Monoclinic Cu4SiGeS4Te2 from first principles

This crystal was derived from Cu2GeS2Te (Imm2; itself a constructed crystal) by replacing 50% of the Ge by Si in an ordered pattern.

Method
We optimised the atoms and lattice with plane-wave r2SCAN in our DFT code, keeping the symmetry. We then ran the hybrid HSE06 (VASP) on the result. For comparison we relaxed it with PBEsol (our DFT code).

Computing times, on virtual CPUs of a shared Intel Xeon server
Method | k-points | One run
r2SCAN (our DFT code) | 4×4×4 | 3.6 min on 1 CPU
PBEsol (our DFT code) | 4×4×4 | 2.7 min on 1 CPU
r2SCAN+SOC (our DFT code) | 4×4×4 | 3.3 min on 6 CPUs
PBE0-1/3 (VASP) | 3×3×2 | not given
HSE06 (VASP) | 3×3×2 | not given
One run is the wall time to compute the 12-atom cell from scratch, at fixed geometry with those k-points, plus any analysis of its bands, orbitals and charges, which differs between methods.

Spin-orbit coupling is left out of the properties listed below, though the crystal holds Te. The formation energy's elemental references include the S8 molecule.

Structure
{"space_group": "Cm (No. 8)", "abc_angstrom": [6.781, 11.351, 6.781], "angles": [90, 109.57, 90], "sites": [["S", "4b", 0.1398, 0.1632, 0.8598], ["S", "4b", 0.1428, 0.3279, 0.3578], ["Cu", "4b", 0.4985, 0.3172, 0.4997], ["Cu", "4b", 0.0013, 0.3152, 0.0009], ["Si", "2a", 0.044, 0, 0.9555], ["Ge", "2a", 0.5444, 0, 0.4556], ["Te", "2a", 0.1356, 0, 0.353], ["Te", "2a", 0.6461, 0, 0.8647]]}

Properties
Property | Method and value
Band gap (eV) | r2SCAN gives 0.43, HSE06 gives 1.14, PBEsol gives 0.18
Formation energy (eV/atom) | r2SCAN gives −0.357, PBEsol gives −0.293
Volume per atom (Å³) | r2SCAN gives 20.49, PBEsol gives 19.97
Bulk modulus (GPa) | PBEsol gives 77

In r2SCAN the gap is indirect; the valence edge is mainly Cu d and S p. PBE0-1/3 typically makes a semiconductor's gap 1.1 eV too wide. The hybrid PBE0-1/3 in the program VASP disagrees on the band gap, giving 2.38 eV. The machine-learned potential MACE-MPA-0 disagrees on the bulk modulus, giving 55 GPa.

Stability
At 0 K, r2SCAN finds no imaginary vibration at the zone centre.